Relaxed crystal structures

CsIr3O6 (P63/m), relaxed in r2SCAN:
{"group": "P6_3/m", "cell": {"a": 5.427, "c": 14.025}, "sites": [["Ir", "2b", 0, 0, 0], ["Ir", "4f", "1/3", "2/3", -0.0021], ["Cs", "2c", "1/3", "2/3", 0.25], ["O", "12i", 0.3313, -0.0034, 0.0656]]}

RaIrO3 (Pnma), relaxed in r2SCAN:
{"group": "Pnma", "cell": {"a": 5.124, "b": 5.921, "c": 10.215}, "sites": [["Ra", "4c", 0.247, 0.25, 0.084], ["Ir", "4c", 0.0611, 0.25, 0.7499], ["O", "4c", 0.3123, 0.25, 0.5958], ["O", "8d", 0.1881, 0.5203, 0.3276]]}

BaIrO3 (C2/m), relaxed in r2SCAN:
{"group": "C2/m", "cell": {"a": 9.944, "b": 5.748, "c": 13.964, "beta": 120.01}, "sites": [["Ba", "4i", 0.7483, 0, 0.1141], ["Ba", "4i", 0.2017, 0, 0.3011], ["Ba", "2c", 0, 0, 0.5], ["Ir", "2a", 0, 0, 0], ["Ir", "4i", 0.4599, 0, 0.1822], ["Ir", "4i", 0.6022, 0, 0.4063], ["O", "4i", 0.2306, 0, 0.0657], ["O", "8j", 1.0192, 0.2427, 0.1091], ["O", "4i", 0.6862, 0, 0.3038], ["O", "8j", 0.452, 0.2241, 0.2928], ["O", "2d", 0.5, 0, 0.5], ["O", "4f", 0.75, 0.25, 0.5]]}

BaIrO3 (P63cm), relaxed in r2SCAN:
{"group": "P6_3cm", "cell": {"a": 9.974, "c": 5.186}, "sites": [["Ba", "6c", 0.3349, 0, 0.25], ["Ir", "2a", 0, 0, 0.102], ["Ir", "4b", "1/3", "2/3", 0.9134], ["O", "6c", 0.1558, 0, 0.8533], ["O", "12d", 0.1775, 0.6672, 0.162]]}
